Relaxed structures: amorphous Fe59B32Cr9

A learned potential made each cell by melting and quenching, and DFT then relaxed it at 0 K.

A cell of the glass, with its volume free (32 B, 9 Cr and 59 Fe atoms), relaxed in r2SCAN:
100
Lattice="9.8946 0 0 0 9.8946 0 0 0 9.8946" pbc="T T T"
Cr 3.455 6.355 0.244
Fe 3.711 0.684 0.362
B 9.471 1.255 0.377
B 5.777 0.541 0.542
B 5.564 5.982 0.507
Fe 1.192 6.867 0.527
Fe 7.526 6.943 0.509
B 6.996 9.177 0.59
Fe 4.387 4.209 0.676
Fe 5.218 8.188 0.707
Cr 9.029 9.051 0.85
B 0.532 2.663 0.919
Fe 8.273 3.172 1.029
B 8.417 5.226 1.441
Cr 2.662 2.766 1.618
Fe 3.019 8.564 1.624
Cr 7.563 0.916 1.743
B 2.54 5.016 1.686
Fe 1.277 0.657 1.825
Fe 5.407 2.261 1.935
Fe 0.538 4.534 1.968
B 0.959 8.468 2.045
Fe 6.344 4.586 2.057
B 6.023 6.71 2.078
B 3.288 0.97 2.438
Fe 9.56 6.881 2.407
Fe 5.091 9.878 2.539
Fe 4.218 5.915 2.636
B 7.602 6.259 2.638
Fe 7.149 8.352 2.686
B 7.344 2.753 2.938
B 4.402 3.879 2.925
B 4.954 7.869 2.931
Fe 9.443 2.079 2.952
Fe 2.073 6.729 3.004
Fe 9.349 9.384 3.293
Cr 8.465 4.527 3.453
Fe 2.376 4.16 3.659
Fe 1.733 1.697 3.927
Fe 3.03 9.389 3.875
Cr 6.831 0.837 3.992
Fe 4.207 2.103 4.112
Cr 6.214 6.124 4.339
B 5.826 8.737 4.272
Fe 6.079 3.624 4.399
Fe 0.577 5.534 4.534
Fe 8.452 7.052 4.518
B 7.652 8.979 4.736
Fe 4.087 7.51 4.847
Fe 0.992 7.936 4.863
B 1.472 0.066 5.08
Fe 8.043 2.563 5.066
Fe 4.049 4.847 5.235
Fe 9.397 0.625 5.268
Fe 0.394 3.217 5.388
B 3.017 1.038 5.536
B 2.641 2.858 5.491
Fe 4.907 0.08 5.702
B 6.058 1.904 5.662
B 1.953 4.522 5.694
Fe 8.324 4.875 5.785
B 9.726 6.596 6.149
Fe 6.372 7.9 6.255
Fe 2.462 6.419 6.387
Fe 8.815 8.418 6.397
Fe 2.742 9.076 6.435
B 4.734 6.405 6.511
B 0.722 9.307 6.539
Cr 7.351 0.383 6.585
Fe 4.585 2.965 6.561
Fe 1.292 1.435 6.717
Fe 6.226 5.034 6.842
B 9.021 1.874 6.879
B 4.418 8.089 6.946
Fe 0.489 5.037 7.235
B 5.701 1.431 7.345
Fe 7.2 2.951 7.278
Fe 2.336 3.508 7.491
Fe 8.186 6.53 7.701
Cr 3.523 1.155 7.827
Fe 0.842 7.58 7.796
B 8.371 4.506 7.855
B 1.706 9.705 8.01
Fe 9.523 0.193 8.199
Fe 4.072 5.052 8.151
Fe 5.355 9.563 8.393
B 1.999 5.954 8.481
Fe 5.612 6.912 8.458
Fe 9.513 2.907 8.597
Fe 7.499 8.584 8.568
Fe 3.176 8.177 8.69
Fe 7.52 1.154 9.119
Fe 5.429 2.396 9.241
B 9.282 7.635 9.228
Fe 1.586 1.64 9.3
B 3.359 2.805 9.35
Fe 6.851 4.574 9.362
Fe 9.398 5.396 9.53
Fe 1.808 4.264 9.708
Fe 1.259 9.173 9.852

A cell of the glass, with its volume free (32 B, 9 Cr and 59 Fe atoms), relaxed in r2SCAN:
100
Lattice="9.916 0 0 0 9.916 0 0 0 9.916" pbc="T T T"
Fe 6.939 3.246 0.2
Fe 2.151 7.287 0.347
B 0.971 8.987 0.466
Fe 1.153 1.364 0.632
Fe 3.012 3.619 0.689
B 0.126 3.382 0.824
B 7.54 6.105 0.786
Fe 4.957 9.586 0.83
Fe 7.052 0.88 1.111
Fe 1.24 5.17 1.09
Fe 7.447 8.422 1.267
Fe 5.483 5.258 1.48
Cr 9.593 7.154 1.578
B 3.248 5.778 1.67
Fe 5.1 2.977 1.826
Fe 4.321 7.564 1.821
Cr 9.425 9.671 1.914
Fe 3.208 1.426 2.04
Fe 8.952 2.094 2.03
B 7.038 2.717 2.135
Fe 8.484 4.593 2.164
Fe 2.196 9.09 2.181
Fe 0.951 3.284 2.741
Fe 7.027 6.533 2.767
B 4.201 9.522 2.793
B 0.369 5.388 3.016
Fe 5.632 1.104 3.125
Fe 3.225 4.245 3.058
Cr 1.961 6.771 3.138
B 8.265 8.189 3.142
Fe 6.142 8.764 3.217
B 4.151 6.091 3.268
Fe 1.071 0.925 3.432
B 4.238 2.542 3.73
Fe 7.963 0.411 3.946
B 2.484 2.495 3.902
Fe 7.404 2.94 4.036
Fe 0.087 8.729 4.032
B 7.479 5.013 4.089
B 9.316 2.145 4.152
Fe 5.366 4.371 4.247
Fe 9.06 6.488 4.242
Fe 3.85 8.057 4.262
B 2.043 8.818 4.388
Fe 3.371 0.679 4.543
B 1.844 4.089 4.593
Fe 9.434 4.128 4.69
B 1.013 5.641 4.757
Fe 5.78 6.609 4.825
B 9.681 0.762 5.088
Cr 3.234 5.919 5.217
Fe 7.676 8.159 5.178
Fe 5.638 2.02 5.322
B 1.316 0.111 5.448
Fe 1.13 2.337 5.482
Fe 3.533 3.271 5.629
Fe 5.471 9.347 5.556
Fe 1.086 7.38 5.886
Fe 7.174 4.552 6.137
B 9.666 5.673 6.23
Fe 8.176 1.977 6.29
B 4.509 7.492 6.433
Fe 2.814 9.013 6.495
Fe 9.523 9.301 6.508
Cr 1.776 4.773 6.634
Cr 4.668 5.27 6.84
B 8.921 7.242 6.867
B 5.905 0.888 7.005
Fe 6.694 6.958 7.04
Fe 3.755 1.284 7.118
B 2.07 2.716 7.245
Fe 9.495 3.793 7.212
Fe 7.386 9.171 7.398
Fe 5.771 2.98 7.564
B 8.329 5.642 7.619
Fe 0.985 1.005 7.68
B 8.834 0.737 7.805
Fe 2.799 6.978 7.791
B 7.688 3.476 8.12
B 4.873 6.972 8.141
Cr 5.031 9.161 8.119
Cr 3.55 3.767 8.203
Fe 0.413 6.04 8.258
Fe 0.789 8.359 8.388
Fe 7.025 1.236 8.665
Fe 6.436 5.224 8.761
B 2.528 1.964 8.853
B 2.186 5.281 8.904
Fe 1.145 3.531 8.967
Fe 8.258 7.296 9.027
Fe 9.075 2.245 9.198
Fe 2.768 9.732 9.317
B 6.784 9.235 9.438
Cr 4.65 1.722 9.529
B 3.991 7.928 9.517
Fe 8.972 9.589 9.507
Fe 8.807 4.779 9.618
Fe 4.007 5.778 9.611
B 5.017 3.903 9.754
Fe 5.977 7.343 9.825

A cell of the glass, with its volume free (32 B, 9 Cr and 59 Fe atoms), relaxed in r2SCAN:
100
Lattice="9.919 0 0 0 9.919 0 0 0 9.919" pbc="T T T"
Fe 5.311 0.41 0.001
Cr 3.435 6.583 0.027
Fe 4.294 4.118 0.127
Fe 7.149 6.918 0.197
B 5.653 2.487 0.275
Fe 9.448 3.45 0.485
B 1.407 3.986 0.829
Fe 0.887 6.044 0.778
Fe 2.801 0.58 0.941
Fe 1.605 8.359 1.039
Fe 9.8 0.891 1.176
Fe 7.618 9.149 1.317
Fe 5.277 8.339 1.41
B 8.832 7.152 1.496
Fe 5.515 5.822 1.641
Cr 8.328 5.196 1.734
Fe 4.174 2.309 1.807
Fe 6.401 3.579 1.826
Fe 2.594 4.824 2.147
B 4.489 0.35 2.163
Fe 6.458 1.294 2.238
B 0.376 4.443 2.215
B 1.359 0.118 2.321
Fe 1.425 2.451 2.328
B 4.465 4.21 2.308
Fe 3.133 7.084 2.469
Fe 9.595 8.722 2.52
B 8.345 0.637 2.642
Cr 8.775 2.876 2.826
Fe 0.589 6.455 3.088
Fe 7.253 7.072 3.079
B 5.104 7.126 3.221
B 6.886 4.952 3.289
Fe 2.783 0.852 3.55
B 5.205 3.275 3.576
Fe 4.511 8.974 3.651
Cr 0.091 0.785 3.846
Fe 1.756 8.624 3.876
Fe 4.601 5.333 4.043
Fe 3.157 3.331 4.061
B 2.389 5.467 4.081
Fe 7.336 9.311 4.056
Fe 5.004 1.355 4.215
B 8.014 1.358 4.225
Fe 0.874 4.093 4.252
Fe 8.712 5.296 4.38
Fe 7 3.179 4.48
B 1.499 2.129 4.685
Fe 9.424 8.187 4.912
Fe 3.242 7.092 4.957
B 7.601 7.168 5.192
Fe 5.582 7.608 5.29
B 5.594 9.658 5.426
B 3.091 1.646 5.537
Fe 9.291 2.543 5.498
Cr 6.591 5.273 5.502
B 8.802 0.295 5.575
Fe 0.961 6.392 5.563
Fe 3.468 9.421 5.738
Fe 4.84 3.282 5.882
Fe 1.179 0.455 6.016
Fe 6.836 1.322 5.991
B 9.902 4.457 6.106
B 4.704 5.932 6.103
B 1.728 8.199 6.056
B 4.707 1.143 6.299
Cr 2.731 4.877 6.325
Cr 7.415 8.826 6.543
Fe 8.734 6.251 6.694
Fe 1.619 2.79 6.794
Fe 7.33 3.651 7.041
Fe 3.731 7.324 7.336
Fe 9.807 8.725 7.321
Fe 8.852 1.115 7.494
B 0.625 5.289 7.46
B 2.271 9.045 7.472
Cr 5.243 9.378 7.529
Fe 6.368 6.725 7.589
Fe 3.183 1.107 7.772
Fe 4.83 4.799 7.812
B 6.869 0.807 7.994
Fe 9.492 3.491 8.007
Fe 5.439 2.274 8.086
B 3.401 3.232 8.224
B 8.264 7.49 8.214
Fe 1.44 7.107 8.252
Fe 1.119 0.161 8.886
Fe 1.999 4.742 8.895
Fe 7.207 9.004 8.975
Fe 9.048 5.719 9.071
B 9.714 1.785 9.231
B 5.251 7.768 9.162
Cr 3.383 8.807 9.267
B 8.937 0.176 9.379
B 5.447 5.923 9.424
Fe 6.912 4.28 9.468
B 3.923 2.056 9.594
Fe 1.828 2.429 9.569
Fe 7.584 1.795 9.73
Fe 9.503 8.162 9.753

A cell of the glass, with its volume free (32 B, 9 Cr and 59 Fe atoms), relaxed in r2SCAN:
100
Lattice="9.9103 0 0 0 9.9103 0 0 0 9.9103" pbc="T T T"
Fe 3.7 8.826 0.052
B 7.413 7.543 0.24
Cr 6.904 1.32 0.258
Fe 6.763 3.953 0.275
B 9.186 7.357 0.315
B 8.57 2.774 0.375
Fe 2.477 5.147 0.599
Fe 8.506 9.241 0.623
Fe 0.945 3.024 0.736
B 6.352 6.3 0.825
B 2.206 7.223 0.794
Cr 4.67 0.98 1.149
Fe 3.791 3.232 1.2
Fe 4.328 6.943 1.311
B 0.538 0.237 1.476
B 4.911 8.939 1.834
Fe 8.783 1.581 2.027
Fe 8.276 6.498 1.995
Fe 0.399 7.92 2.029
Fe 0.449 5.19 2.103
Cr 2.594 9.04 2.118
Fe 8.312 3.946 2.161
Fe 2.399 1.552 2.292
Fe 6.223 2.543 2.435
B 2.193 4.018 2.378
Fe 6.091 5.065 2.415
Fe 6.86 9.895 2.425
B 9.019 9.561 2.513
Fe 2.381 6.406 2.866
Cr 6.215 7.591 2.852
B 4.309 2.171 2.964
Fe 0.599 2.814 3.127
B 4.573 6.187 3.188
Fe 4.484 0.28 3.421
Fe 4.11 4.09 3.454
B 0.047 6.561 3.63
Fe 0.641 0.349 3.698
B 7.185 1.491 3.894
B 8.516 2.598 3.905
Fe 8.609 8.339 4.016
Fe 4.047 7.968 4.168
Fe 9.362 4.57 4.324
Cr 7.705 6.021 4.287
B 2.725 9.76 4.301
Fe 1.387 8.096 4.448
Fe 1.848 4.572 4.52
B 3.528 5.795 4.486
Fe 2.837 2.056 4.59
Fe 6.762 3.726 4.596
Fe 6.257 9.746 4.808
Fe 5.237 1.978 4.993
B 6.641 7.779 4.991
Cr 5.536 5.987 5.073
Cr 0.328 2.443 5.406
B 9.837 9.182 5.543
B 4.077 0.193 5.618
Fe 7.763 1.823 5.844
Fe 9.719 6.782 5.773
B 2.928 8.662 5.818
Fe 4.298 4.088 5.936
Fe 1.679 0.49 6.01
Fe 2.9 6.607 6.147
B 2.279 3.248 6.228
Fe 7.914 9 6.307
Fe 8.138 4.413 6.547
Fe 5.102 8.157 6.513
B 5.863 2.745 6.82
Fe 0.683 4.533 6.815
Fe 7.256 6.706 6.839
Fe 3.619 1.882 7.116
Fe 1.175 8.365 7.148
Fe 9.468 0.655 7.174
B 4.629 6.094 7.173
Fe 5.799 0.568 7.329
B 9.246 2.729 7.264
B 1.245 6.389 7.384
B 9.233 5.95 7.638
Fe 6.028 4.635 7.664
Fe 3.331 9.407 7.712
Fe 2.929 4.693 7.751
Fe 1.304 2.467 7.928
B 6.689 8.582 7.896
B 1.403 0.395 8.142
Cr 7.478 2.366 8.267
Fe 8.824 8.037 8.324
B 7.74 0.086 8.369
Fe 3.072 6.965 8.668
Fe 5.696 6.989 8.791
Fe 4.963 2.682 8.87
Fe 9.291 3.986 8.893
B 4.579 0.636 9.001
B 1.379 4.253 9.024
Fe 7.938 5.809 9.218
B 2.834 3.255 9.274
Fe 0.697 6.234 9.312
Fe 9.648 1.122 9.491
Fe 2.612 1.206 9.655
Cr 4.672 5.025 9.711
Fe 1.13 8.824 9.677
Fe 6.072 9.069 9.857
